Relaxed surfaces of Hf2Co2Sn2CuLi (R3m)

Miller indices refer to the conventional cell with roughly a = 4.4 Å, c = 21.6 Å. A slab's termination, or an adsorbate's site, needn't be the most stable one. Unless it was free, the lattice is the bulk crystal's, which may come from another functional.

A (0001) slab (4 Co, 2 Cu, 4 Hf, 2 Li and 4 Sn atoms), relaxed in r2SCAN with the first 6 atoms held:
16
Lattice="4.41 0 0 -2.205 3.8192 0 0 0 28.532" pbc="T T F"
Sn 0 2.546 12.015
Co 0 0 12.938
Hf 2.205 1.273 13.812
Li 0 2.546 14.72
Sn 0 0 15.618
Co 2.205 1.273 16.502
Li 0 0 7.305
Sn 2.205 1.273 8.503
Co 0 2.546 9.272
Hf 0 0 10.172
Cu 2.205 1.273 11.15
Hf 0 2.546 17.437
Cu 0 0 18.315
Sn 2.205 1.273 19.313
Co 0 2.546 20.099
Hf 0 0 20.965

A (11-20) slab (10 Co, 5 Cu, 10 Hf, 5 Li and 10 Sn atoms), relaxed in r2SCAN with the first 8 atoms held:
40
Lattice="7.6383 0 0 2.5461 7.2204 0 0 0 23.82" pbc="T T F"
Hf 7.638 0.022 11.91
Cu 5.092 0.919 11.91
Sn 2.546 1.831 11.91
Co 7.638 2.754 11.91
Hf 5.092 3.627 11.91
Li 2.546 4.536 11.91
Sn 7.638 5.434 11.91
Co 5.092 6.318 11.91
Li 1.843 4.047 6.058
Cu 5.111 0.955 7.42
Sn 2.451 1.753 7.372
Sn 7.572 5.397 7.403
Hf 4.96 3.647 7.575
Hf 10.138 7.116 7.594
Co 7.491 2.674 7.656
Co 5.12 6.341 7.724
Hf 1.329 3.681 9.564
Hf 3.824 0.035 9.679
Cu 1.273 0.998 9.699
Sn 6.347 1.834 9.745
Co 3.859 2.781 9.691
Li 6.401 4.536 9.705
Sn 3.814 5.437 9.735
Co 8.946 6.361 9.712
Hf 3.824 0.035 14.141
Cu 1.273 0.998 14.121
Sn 6.347 1.834 14.075
Co 3.859 2.781 14.129
Li 6.401 4.536 14.115
Sn 3.814 5.437 14.085
Co 8.946 6.361 14.108
Hf 1.329 3.681 14.255
Co 5.12 6.341 16.096
Co 7.491 2.674 16.164
Hf 4.96 3.647 16.245
Hf 10.138 7.116 16.225
Cu 5.111 0.955 16.4
Sn 2.451 1.753 16.447
Sn 7.572 5.397 16.417
Li 1.843 4.047 17.762

A (10-11) slab (12 Co, 6 Cu, 12 Hf, 6 Li and 12 Sn atoms), relaxed in r2SCAN with the first 18 atoms held:
48
Lattice="7.6562 0 0 2.5402 8.4463 0 0 0 26.2834" pbc="T T F"
Li 5.125 0.761 11.261
Li 6.395 4.984 11.261
Sn 2.574 1.529 11.731
Sn 3.844 5.752 11.731
Co 7.651 2.304 12.206
Co 8.922 6.527 12.206
Hf 5.114 3.067 12.673
Hf 6.384 7.29 12.673
Cu 2.56 3.835 13.143
Cu 3.83 8.058 13.143
Sn 6.395 0.379 13.613
Sn 7.665 4.602 13.613
Co 3.867 1.139 14.078
Co 5.137 5.363 14.078
Hf 1.29 1.914 14.552
Hf 2.561 6.138 14.552
Li 6.395 2.682 15.022
Li 7.665 6.905 15.022
Li 5.888 2.822 7.156
Sn 2.676 3.796 7.91
Sn 3.843 8.057 7.97
Cu 0.746 2.11 8.275
Cu 2.054 6.257 8.393
Co 6.463 0.372 8.678
Co 7.729 4.57 8.651
Hf 3.659 1.182 8.98
Hf 4.953 5.437 8.978
Sn 7.614 6.921 9.777
Sn 6.367 2.69 9.851
Co 3.918 3.425 10.384
Co 5.173 7.656 10.375
Hf 1.345 4.201 10.669
Hf 2.593 8.43 10.707
Sn 3.821 3.464 15.409
Sn 5.083 7.673 15.414
Co 7.634 0.019 15.947
Co 8.916 4.212 15.909
Hf 6.274 5.035 16.445
Hf 4.986 0.789 16.488
Sn 7.507 2.35 17.452
Sn 8.987 6.498 17.469
Co 4.962 3.162 17.679
Co 6.245 7.295 17.685
Hf 2.476 3.643 17.951
Hf 3.896 8.267 17.97
Cu 4.296 5.617 18.188
Cu 3.634 1.218 18.712
Li 6.633 4.978 19.32

A (01-18) slab (10 Co, 5 Cu, 10 Hf, 5 Li and 10 Sn atoms), relaxed in r2SCAN with the first 8 atoms held:
40
Lattice="4.41 0 0 0 12.4842 0 0 0 23.8734" pbc="T T F"
Sn 2.205 0.049 11.933
Co 0 1.599 11.918
Hf 2.205 3.172 11.936
Cu 0 4.729 11.931
Sn 2.205 6.295 11.939
Hf 2.205 9.411 11.932
Li 0 10.975 11.937
Co 0 7.868 11.956
Li 0 5.528 6.083
Sn 2.205 0.149 7.435
Sn 2.205 6.366 7.416
Cu 0 11.034 7.396
Hf 2.205 3.279 7.622
Hf 2.205 9.454 7.585
Co 0 1.577 7.709
Co 0 7.919 7.734
Hf 0 6.211 9.618
Hf 0 0.035 9.71
Li 2.205 1.594 9.746
Sn 0 3.173 9.723
Co 2.205 4.639 9.7
Cu 2.205 7.79 9.722
Co 2.205 10.956 9.736
Sn 0 9.429 9.774
Sn 0 3.198 14.131
Li 2.205 7.828 14.142
Sn 0 9.429 14.119
Co 2.205 10.917 14.108
Hf 0 0.03 14.172
Cu 2.205 1.57 14.155
Co 2.205 4.702 14.153
Hf 0 6.234 14.259
Co 0 7.935 16.15
Co 0 1.624 16.156
Hf 2.205 3.3 16.222
Hf 2.205 9.515 16.286
Sn 2.205 0.185 16.485
Sn 2.205 6.404 16.452
Cu 0 11.108 16.553
Li 0 5.559 17.803

A (01-15) slab (8 Co, 4 Cu, 8 Hf, 4 Li and 8 Sn atoms), relaxed in r2SCAN with the first 12 atoms held:
32
Lattice="4.41 0 0 2.205 9.6255 0 0 0 26.1055" pbc="T T F"
Sn 2.205 2.58 11.087
Cu 4.41 1.054 11.439
Hf 4.41 9.165 11.8
Co 2.205 7.63 12.144
Sn 4.41 6.125 12.515
Li 2.205 4.61 12.876
Hf 4.41 3.086 13.23
Co 2.205 1.589 13.607
Sn 4.41 0.055 13.952
Cu 4.41 8.154 14.304
Hf 2.205 6.639 14.665
Co 4.41 5.104 15.009
Hf 4.41 8.244 7.624
Sn 4.41 5.155 8.131
Co 2.205 6.703 8.092
Cu 2.205 3.528 8.438
Hf 4.41 2.039 8.907
Co 2.205 0.543 9.272
Sn 2.205 8.702 9.646
Li 4.41 7.097 10.059
Hf 2.205 5.575 10.343
Co 4.41 4.054 10.718
Sn 2.205 3.659 15.347
Li 4.41 2.127 15.675
Hf 2.205 0.579 16.141
Co 2.205 8.732 16.503
Sn 4.41 7.213 16.832
Hf 4.41 4.226 17.446
Cu 2.205 5.79 17.423
Co 2.205 2.638 17.657
Sn 4.41 1.309 18.163
Li 4.41 9.244 18.899
